Relaxed structures from a DFT study of interstitial H at the threading edge (a-type) dislocation in GaN (P63mc)

They can include metastable forms and reference structures, such as a clean host or a free molecule. Learned potentials proposed many of the starting structures, and made any amorphous part.

The defect in the dipole's cell (Ga340HN340, charge +1), relaxed in r2SCAN:
681
Lattice="27.1054 0 -0.0001 1.511 27.6512 -0.0001 0 0 10.3674" pbc="T T T"
Ga 17.973 9.802 0
Ga 21.073 9.768 0.001
Ga 24.165 9.845 0.001
Ga 27.198 10.038 0
Ga 19.518 12.538 0.003
Ga 22.58 12.559 0.005
Ga 16.488 12.679 0
Ga 25.597 12.749 0.003
Ga 21.036 15.259 0.006
Ga 18.029 15.397 0.005
Ga 24.044 15.436 0.011
Ga 26.995 15.76 0.003
Ga 12.073 15.862 -0.001
Ga 2.904 15.971 0.001
Ga 9.045 16.014 -0.001
Ga 5.972 16.055 -0.001
Ga 19.587 18.069 0.017
Ga 25.376 18.477 0.009
Ga 13.674 18.609 0.001
Ga 1.301 18.686 0.006
Ga 10.612 18.75 0
Ga 4.391 18.798 0.002
Ga 7.507 18.818 0
Ga 18.614 21.13 -0.001
Ga 23.493 21.188 0.038
Ga 15.452 21.316 0.01
Ga 26.621 21.361 0.013
Ga 2.701 21.502 0.003
Ga 12.29 21.461 0
Ga 5.904 21.566 0
Ga 9.104 21.55 0
Ga 21.025 23.677 0.024
Ga 17.494 23.915 0.007
Ga 24.58 23.945 0.012
Ga 14.115 24.1 0.001
Ga 27.976 24.125 0.004
Ga 10.795 24.242 -0.001
Ga 4.21 24.258 0
Ga 7.506 24.296 -0.001
Ga 19.341 26.486 0.001
Ga 22.72 26.49 0.002
Ga 15.93 26.671 0.001
Ga 26.151 26.679 0.003
Ga 2.453 26.857 0.001
Ga 12.543 26.852 0
Ga 22.486 18.046 0.051
N 2.092 7.361 1.95
N 9.893 7.415 1.95
N 5.212 7.798 1.948
N 6.78 7.809 1.948
N 17.977 9.813 1.944
N 21.077 9.777 1.944
N 24.17 9.856 1.944
N 14.906 9.953 1.945
N 11.878 10.146 1.942
N 27.211 10.052 1.942
N 3.035 10.377 1.922
N 8.943 10.42 1.921
N 5.988 10.652 1.897
N 19.526 12.558 1.937
N 22.574 12.58 1.938
N 16.502 12.702 1.941
N 25.583 12.772 1.941
N 13.509 12.916 1.942
N 1.436 13.067 1.937
N 10.533 13.137 1.935
N 4.438 13.295 1.927
N 7.527 13.316 1.927
N 21.038 15.29 1.923
N 18.044 15.425 1.937
N 24.027 15.469 1.942
N 15.081 15.685 1.942
N 26.976 15.783 1.944
N 12.086 15.882 1.941
N 2.888 15.992 1.94
N 9.057 16.033 1.938
N 5.971 16.071 1.938
N 19.573 18.103 1.925
N 22.493 18.118 1.944
N 16.686 18.442 1.936
N 25.372 18.499 1.947
N 13.676 18.625 1.944
N 1.294 18.699 1.947
N 4.388 18.805 1.945
N 7.51 18.825 1.944
N 10.618 18.761 1.944
N 18.554 21.151 1.94
N 19.521 1.526 1.964
N 16.193 1.585 1.964
N 22.856 1.571 1.965
N 12.817 1.748 1.963
N 26.251 1.729 1.963
N 2.561 1.916 1.965
N 9.42 1.931 1.965
N 5.995 2.094 1.972
N 17.882 4.275 1.958
N 21.163 4.261 1.958
N 24.471 4.333 1.959
N 14.587 4.37 1.959
N 0.73 4.496 1.961
N 11.242 4.537 1.961
N 4.168 4.711 1.969
N 7.818 4.731 1.97
N 19.524 7.007 1.952
N 22.732 7.028 1.952
N 16.323 7.072 1.952
N 25.954 7.143 1.953
N 13.121 7.212 1.953
N 23.509 21.179 1.965
N 15.459 21.31 1.962
N 26.611 21.35 1.964
N 2.697 21.493 1.955
N 9.107 21.545 1.952
N 12.296 21.457 1.953
N 5.904 21.559 1.953
N 21.032 23.627 1.991
N 17.498 23.888 1.971
N 24.573 23.906 1.974
N 14.121 24.073 1.961
N 27.97 24.092 1.964
N 4.205 24.234 1.96
N 10.8 24.221 1.959
N 7.506 24.278 1.959
N 19.349 26.454 1.972
N 22.715 26.454 1.973
N 15.935 26.639 1.966
N 26.146 26.64 1.967
N 2.448 26.822 1.964
N 12.548 26.823 1.963
N 5.833 26.977 1.965
N 9.177 26.977 1.965
Ga 19.908 19.942 2.455
Ga 22.154 19.961 2.474
Ga 17.849 0.672 2.591
Ga 21.192 0.671 2.591
Ga 14.468 0.831 2.592
Ga 24.588 0.829 2.593
Ga 0.892 1.009 2.593
Ga 11.081 1.012 2.592
Ga 4.31 1.18 2.59
Ga 7.679 1.181 2.589
Ga 16.217 3.436 2.59
Ga 19.519 3.378 2.591
Ga 22.83 3.421 2.59
Ga 12.88 3.591 2.59
Ga 26.186 3.568 2.591
Ga 2.484 3.757 2.595
Ga 9.498 3.775 2.594
Ga 5.995 3.973 2.595
Ga 17.907 6.119 2.59
Ga 21.134 6.104 2.591
Ga 14.685 6.215 2.589
Ga 24.373 6.174 2.59
Ga 0.529 6.332 2.589
Ga 11.448 6.379 2.588
Ga 3.82 6.534 2.59
Ga 8.175 6.557 2.59
Ga 19.518 8.843 2.593
Ga 16.4 8.912 2.593
Ga 22.65 8.864 2.593
Ga 25.758 8.977 2.594
Ga 13.322 9.055 2.592
Ga 1.702 9.185 2.595
Ga 10.291 9.247 2.593
Ga 4.612 9.554 2.587
Ga 7.378 9.571 2.586
Ga 17.976 11.642 2.592
Ga 21.057 11.601 2.593
Ga 24.133 11.684 2.594
Ga 14.941 11.794 2.592
Ga 27.156 11.89 2.592
Ga 11.944 11.996 2.589
Ga 3.01 12.196 2.59
Ga 8.973 12.24 2.588
Ga 5.989 12.406 2.588
Ga 19.508 14.369 2.591
Ga 22.576 14.39 2.593
Ga 16.49 14.532 2.59
Ga 25.592 14.598 2.595
Ga 13.519 14.763 2.589
Ga 1.445 14.895 2.592
Ga 10.527 14.968 2.589
Ga 4.451 15.097 2.592
Ga 7.508 15.119 2.591
Ga 21.033 17.078 2.58
Ga 18.042 17.244 2.584
Ga 24.034 17.282 2.602
Ga 15.118 17.531 2.587
Ga 26.953 17.617 2.595
Ga 12.106 17.718 2.59
Ga 2.873 17.812 2.594
Ga 5.957 17.89 2.592
Ga 9.049 17.856 2.591
Ga 16.948 20.264 2.593
Ga 25.123 20.313 2.612
Ga 1.147 20.522 2.595
Ga 13.829 20.457 2.591
Ga 4.321 20.632 2.591
Ga 10.677 20.591 2.589
Ga 7.504 20.653 2.59
Ga 19.14 22.915 2.588
Ga 22.921 22.943 2.598
Ga 15.741 23.131 2.586
Ga 26.337 23.17 2.59
Ga 2.576 23.322 2.59
Ga 12.419 23.288 2.587
Ga 5.869 23.392 2.589
Ga 9.139 23.38 2.589
Ga 21.03 25.543 2.591
Ga 17.591 25.724 2.594
Ga 24.479 25.74 2.596
Ga 14.196 25.907 2.591
Ga 27.895 25.924 2.593
Ga 4.173 26.073 2.591
Ga 7.506 26.121 2.589
Ga 10.831 26.062 2.59
N 17.912 6.123 4.543
N 21.127 6.11 4.544
N 14.71 6.215 4.542
N 24.348 6.18 4.542
N 0.448 6.324 4.539
N 11.534 6.365 4.538
N 3.562 6.493 4.518
N 8.438 6.513 4.519
N 19.516 8.839 4.537
N 16.403 8.903 4.536
N 22.643 8.86 4.537
N 13.341 9.04 4.534
N 25.742 8.967 4.534
N 1.663 9.167 4.529
N 10.333 9.224 4.529
N 4.539 9.54 4.498
N 7.454 9.557 4.498
N 17.967 11.628 4.531
N 21.056 11.591 4.532
N 24.141 11.671 4.532
N 14.936 11.78 4.533
N 27.16 11.88 4.533
N 11.942 11.978 4.533
N 3.004 12.193 4.521
N 8.979 12.235 4.521
N 5.99 12.372 4.508
N 19.5 14.345 4.523
N 22.588 14.367 4.525
N 16.489 14.524 4.529
N 25.594 14.595 4.533
N 13.515 14.747 4.534
N 1.446 14.889 4.532
N 10.522 14.958 4.53
N 4.454 15.083 4.526
N 7.5 15.103 4.526
N 21.04 17.005 4.499
N 18.077 17.244 4.518
N 23.997 17.289 4.534
N 15.144 17.52 4.536
N 26.925 17.613 4.541
N 12.115 17.709 4.537
N 2.86 17.806 4.537
N 9.047 17.848 4.535
N 5.95 17.885 4.535
N 20.245 19.859 4.528
N 21.814 19.872 4.536
N 13.889 20.452 4.548
N 4.3 20.635 4.546
N 10.695 20.591 4.545
N 7.501 20.656 4.544
N 9.141 23.391 4.55
N 17.846 0.692 4.559
N 21.195 0.693 4.559
N 14.47 0.851 4.555
N 24.585 0.853 4.556
N 0.888 1.035 4.556
N 11.083 1.034 4.556
N 4.313 1.212 4.56
N 7.674 1.211 4.56
N 19.519 3.392 4.552
N 22.828 3.439 4.551
N 16.218 3.451 4.551
N 12.889 3.604 4.551
N 26.177 3.586 4.551
N 2.47 3.771 4.558
N 9.512 3.785 4.558
N 5.995 4.032 4.571
N 17.121 20.254 4.552
N 24.946 20.307 4.568
N 28.192 20.522 4.551
N 19.203 22.937 4.563
N 22.864 22.957 4.571
N 15.773 23.137 4.555
N 26.307 23.179 4.558
N 2.562 23.336 4.553
N 12.431 23.299 4.552
N 5.864 23.405 4.55
N 21.031 25.571 4.57
N 17.601 25.738 4.562
N 24.47 25.755 4.564
N 14.202 25.925 4.556
N 27.887 25.946 4.557
N 4.173 26.098 4.556
N 7.505 26.14 4.554
N 10.829 26.084 4.555
Ga 4.885 7.716 5.083
Ga 7.111 7.732 5.084
Ga 19.644 18.095 5.139
Ga 22.413 18.115 5.148
Ga 16.187 1.612 5.182
Ga 19.52 1.551 5.182
Ga 22.859 1.602 5.182
Ga 12.817 1.772 5.182
Ga 26.25 1.758 5.183
Ga 2.558 1.942 5.182
Ga 9.425 1.953 5.181
Ga 5.995 2.129 5.179
Ga 17.881 4.29 5.18
Ga 21.161 4.277 5.18
Ga 14.592 4.384 5.178
Ga 24.465 4.352 5.179
Ga 0.711 4.511 5.176
Ga 11.262 4.547 5.175
Ga 4.123 4.739 5.182
Ga 7.866 4.757 5.182
Ga 19.521 7.009 5.18
Ga 22.719 7.031 5.18
Ga 16.333 7.072 5.179
Ga 25.911 7.143 5.178
Ga 13.166 7.209 5.176
Ga 1.946 7.352 5.177
Ga 10.043 7.402 5.176
Ga 17.972 9.801 5.183
Ga 21.073 9.766 5.184
Ga 24.166 9.844 5.185
Ga 14.909 9.941 5.181
Ga 27.196 10.041 5.183
Ga 11.895 10.13 5.181
Ga 3.014 10.375 5.177
Ga 8.969 10.416 5.176
Ga 5.991 10.575 5.164
Ga 19.517 12.534 5.184
Ga 22.58 12.556 5.186
Ga 16.493 12.687 5.181
Ga 25.591 12.758 5.184
Ga 13.499 12.895 5.181
Ga 1.446 13.055 5.182
Ga 10.526 13.124 5.18
Ga 4.454 13.265 5.18
Ga 7.515 13.286 5.18
Ga 21.037 15.244 5.186
Ga 18.048 15.413 5.175
Ga 24.022 15.454 5.181
Ga 15.074 15.664 5.181
Ga 26.986 15.765 5.186
Ga 12.077 15.864 5.183
Ga 2.9 15.973 5.185
Ga 9.046 16.015 5.183
Ga 5.971 16.056 5.183
Ga 16.724 18.419 5.184
Ga 25.338 18.479 5.195
Ga 13.692 18.608 5.184
Ga 1.28 18.686 5.189
Ga 10.619 18.749 5.184
Ga 4.383 18.798 5.186
Ga 7.507 18.818 5.184
Ga 18.848 21.111 5.159
Ga 23.207 21.136 5.166
Ga 15.553 21.299 5.166
Ga 26.523 21.348 5.173
Ga 2.67 21.497 5.183
Ga 9.112 21.548 5.182
Ga 12.324 21.456 5.18
Ga 5.897 21.564 5.183
Ga 21.028 23.7 5.193
Ga 17.516 23.898 5.187
Ga 24.555 23.919 5.191
Ga 14.13 24.087 5.183
Ga 27.962 24.112 5.185
Ga 10.801 24.236 5.182
Ga 4.204 24.253 5.183
Ga 7.506 24.293 5.182
Ga 19.342 26.491 5.184
Ga 22.719 26.494 5.185
Ga 15.934 26.665 5.185
Ga 26.145 26.671 5.187
Ga 12.547 26.847 5.183
Ga 2.449 26.852 5.184
Ga 5.837 27.003 5.182
Ga 9.173 27.001 5.181
N 19.521 1.524 7.147
N 16.193 1.583 7.148
N 22.856 1.569 7.148
N 12.818 1.746 7.146
N 26.25 1.726 7.147
N 2.561 1.916 7.149
N 9.42 1.931 7.149
N 17.882 4.274 7.142
N 21.163 4.26 7.142
N 24.471 4.332 7.143
N 14.587 4.369 7.142
N 0.729 4.495 7.145
N 11.243 4.536 7.145
N 19.524 7.005 7.135
N 22.732 7.027 7.136
N 16.323 7.071 7.136
N 25.954 7.142 7.136
N 13.121 7.212 7.136
N 2.092 7.361 7.133
N 9.893 7.415 7.133
N 5.212 7.798 7.131
N 6.78 7.81 7.132
N 17.977 9.811 7.128
N 21.077 9.774 7.128
N 24.17 9.854 7.128
N 14.906 9.953 7.128
N 11.879 10.146 7.126
N 27.21 10.053 7.125
N 3.034 10.378 7.105
N 8.943 10.421 7.104
N 5.988 10.652 7.081
N 19.525 12.551 7.12
N 22.574 12.573 7.121
N 16.503 12.701 7.122
N 25.58 12.773 7.123
N 13.51 12.918 7.126
N 1.433 13.069 7.12
N 10.534 13.138 7.119
N 4.437 13.296 7.111
N 7.527 13.316 7.11
N 21.038 15.272 7.11
N 18.05 15.417 7.109
N 24.016 15.464 7.115
N 15.087 15.688 7.126
N 26.969 15.786 7.128
N 12.088 15.883 7.124
N 2.884 15.993 7.123
N 9.058 16.034 7.122
N 5.969 16.071 7.122
N 19.603 18.069 7.066
N 22.449 18.102 7.086
N 16.706 18.442 7.128
N 25.348 18.499 7.138
N 13.684 18.627 7.127
N 1.284 18.7 7.13
N 4.384 18.806 7.129
N 7.51 18.825 7.128
N 10.621 18.762 7.127
N 18.66 21.139 7.094
N 23.381 21.159 7.113
N 15.465 21.322 7.115
N 26.601 21.363 7.121
N 2.692 21.494 7.133
N 9.108 21.545 7.134
N 12.299 21.459 7.131
N 5.902 21.559 7.134
N 14.123 24.072 7.143
N 27.967 24.091 7.146
N 4.205 24.233 7.143
N 10.8 24.221 7.142
N 7.506 24.278 7.142
N 15.938 26.634 7.149
N 2.447 26.821 7.147
N 12.548 26.822 7.146
N 5.833 26.976 7.148
N 9.177 26.977 7.148
N 5.994 2.094 7.155
N 4.168 4.711 7.153
N 7.818 4.731 7.154
N 21.032 23.622 7.178
N 17.509 23.87 7.154
N 24.56 23.885 7.158
N 19.35 26.451 7.156
N 22.714 26.451 7.157
N 26.142 26.633 7.15
Ga 17.849 0.67 7.775
Ga 21.192 0.669 7.776
Ga 14.469 0.828 7.775
Ga 24.587 0.826 7.776
Ga 0.892 1.009 7.776
Ga 11.081 1.012 7.775
Ga 4.31 1.18 7.773
Ga 7.679 1.181 7.773
Ga 16.217 3.436 7.774
Ga 19.519 3.376 7.774
Ga 22.83 3.42 7.774
Ga 12.88 3.59 7.774
Ga 26.186 3.567 7.774
Ga 2.484 3.756 7.778
Ga 9.498 3.775 7.777
Ga 5.995 3.973 7.778
Ga 17.907 6.118 7.774
Ga 21.134 6.102 7.774
Ga 14.685 6.214 7.773
Ga 24.373 6.173 7.774
Ga 0.53 6.332 7.773
Ga 11.448 6.378 7.771
Ga 3.82 6.534 7.773
Ga 8.175 6.557 7.774
Ga 19.518 8.841 7.777
Ga 16.399 8.911 7.777
Ga 22.65 8.862 7.777
Ga 25.759 8.976 7.778
Ga 13.322 9.055 7.776
Ga 1.702 9.185 7.778
Ga 10.291 9.247 7.777
Ga 4.612 9.554 7.77
Ga 7.378 9.572 7.769
Ga 17.975 11.638 7.777
Ga 21.057 11.596 7.778
Ga 24.135 11.68 7.779
Ga 14.941 11.793 7.775
Ga 27.155 11.891 7.775
Ga 11.945 11.997 7.773
Ga 3.009 12.197 7.774
Ga 8.973 12.241 7.772
Ga 5.989 12.407 7.772
Ga 19.505 14.354 7.779
Ga 22.578 14.374 7.782
Ga 16.49 14.527 7.774
Ga 25.59 14.595 7.777
Ga 13.52 14.764 7.773
Ga 1.442 14.897 7.776
Ga 10.528 14.969 7.773
Ga 4.449 15.098 7.776
Ga 7.507 15.119 7.775
Ga 21.029 17.033 7.789
Ga 18.033 17.208 7.776
Ga 24.036 17.249 7.783
Ga 15.118 17.53 7.777
Ga 26.95 17.616 7.784
Ga 12.108 17.719 7.774
Ga 2.869 17.813 7.778
Ga 5.955 17.891 7.775
Ga 9.05 17.856 7.774
Ga 16.896 20.278 7.779
Ga 25.164 20.327 7.779
Ga 1.149 20.525 7.773
Ga 13.825 20.46 7.769
Ga 4.321 20.633 7.772
Ga 10.677 20.592 7.77
Ga 7.504 20.654 7.772
Ga 19.153 22.923 7.797
Ga 22.906 22.953 7.802
Ga 15.739 23.139 7.775
Ga 26.339 23.178 7.779
Ga 2.577 23.323 7.774
Ga 12.418 23.29 7.771
Ga 5.869 23.392 7.773
Ga 9.139 23.38 7.772
Ga 21.029 25.543 7.779
Ga 17.593 25.718 7.774
Ga 24.477 25.733 7.775
Ga 14.195 25.908 7.774
Ga 27.895 25.924 7.776
Ga 4.174 26.073 7.774
Ga 7.506 26.121 7.773
Ga 10.83 26.063 7.773
Ga 19.565 19.734 7.879
Ga 22.467 19.763 7.879
N 17.847 0.688 9.743
N 21.194 0.69 9.743
N 14.469 0.855 9.738
N 24.587 0.858 9.739
N 0.89 1.039 9.74
N 11.081 1.038 9.739
N 4.314 1.214 9.744
N 7.674 1.213 9.743
N 19.519 3.391 9.735
N 22.827 3.439 9.735
N 16.218 3.45 9.735
N 12.889 3.606 9.734
N 26.177 3.588 9.735
N 2.47 3.772 9.742
N 9.511 3.786 9.742
N 17.912 6.123 9.727
N 21.127 6.11 9.727
N 14.711 6.215 9.726
N 24.347 6.18 9.726
N 0.448 6.325 9.722
N 11.533 6.365 9.722
N 3.562 6.493 9.702
N 8.438 6.514 9.702
N 19.516 8.84 9.721
N 16.403 8.903 9.72
N 22.643 8.86 9.72
N 13.34 9.038 9.718
N 25.741 8.967 9.718
N 1.664 9.165 9.713
N 10.333 9.223 9.713
N 4.54 9.539 9.682
N 7.454 9.556 9.682
N 17.969 11.629 9.716
N 21.057 11.593 9.716
N 24.14 11.672 9.717
N 14.933 11.774 9.716
N 27.164 11.874 9.715
N 11.94 11.976 9.716
N 3.007 12.191 9.704
N 8.979 12.234 9.704
N 5.99 12.371 9.692
N 19.5 14.352 9.709
N 22.589 14.374 9.712
N 16.477 14.509 9.711
N 25.608 14.58 9.714
N 13.509 14.742 9.717
N 1.453 14.884 9.714
N 10.519 14.956 9.713
N 4.457 15.08 9.709
N 7.5 15.102 9.709
N 21.043 17.048 9.699
N 18.036 17.205 9.698
N 24.045 17.254 9.705
N 15.118 17.512 9.718
N 26.954 17.604 9.722
N 12.103 17.705 9.719
N 2.873 17.803 9.719
N 9.043 17.846 9.718
N 5.954 17.883 9.718
N 19.747 19.814 9.677
N 22.338 19.845 9.74
N 16.925 20.275 9.722
N 25.129 20.323 9.724
N 1.145 20.524 9.727
N 13.825 20.456 9.725
N 4.318 20.635 9.727
N 10.674 20.591 9.726
N 7.501 20.656 9.726
N 15.746 23.148 9.742
N 26.332 23.187 9.746
N 2.572 23.34 9.737
N 12.42 23.304 9.736
N 5.867 23.407 9.734
N 9.138 23.393 9.733
N 17.593 25.748 9.741
N 24.478 25.768 9.741
N 14.195 25.934 9.738
N 27.893 25.955 9.739
N 4.175 26.102 9.739
N 7.505 26.143 9.737
N 10.827 26.088 9.738
N 5.995 4.034 9.754
N 19.161 22.933 9.76
N 22.91 22.953 9.766
N 21.032 25.554 9.756
H 21.315 20.043 9.895
Ga 4.886 7.715 10.266
Ga 7.111 7.732 10.268
Ga 5.991 10.575 10.348
Ga 19.519 1.55 10.366
Ga 16.188 1.611 10.365
Ga 22.859 1.602 10.366
Ga 12.816 1.775 10.365
Ga 26.251 1.761 10.366
Ga 2.558 1.944 10.366
Ga 9.423 1.955 10.365
Ga 5.995 2.13 10.362
Ga 17.881 4.289 10.363
Ga 21.161 4.277 10.364
Ga 14.592 4.384 10.361
Ga 24.464 4.352 10.362
Ga 0.711 4.511 10.36
Ga 11.262 4.548 10.358
Ga 4.123 4.739 10.365
Ga 7.866 4.758 10.366
Ga 19.522 7.009 10.364
Ga 22.719 7.031 10.364
Ga 16.334 7.072 10.363
Ga 25.91 7.143 10.362
Ga 13.166 7.208 10.36
Ga 1.947 7.351 10.361
Ga 10.043 7.402 10.36
Ga 14.908 9.937 10.366
Ga 11.895 10.129 10.364
Ga 3.014 10.373 10.36
Ga 8.969 10.416 10.359
Ga 13.497 12.893 10.364
Ga 1.449 13.052 10.366
Ga 10.525 13.123 10.364
Ga 4.455 13.264 10.364
Ga 7.515 13.285 10.363
Ga 15.067 15.659 10.365
Ga 16.693 18.42 10.361
Ga 5.838 27.006 10.366
Ga 9.172 27.004 10.365
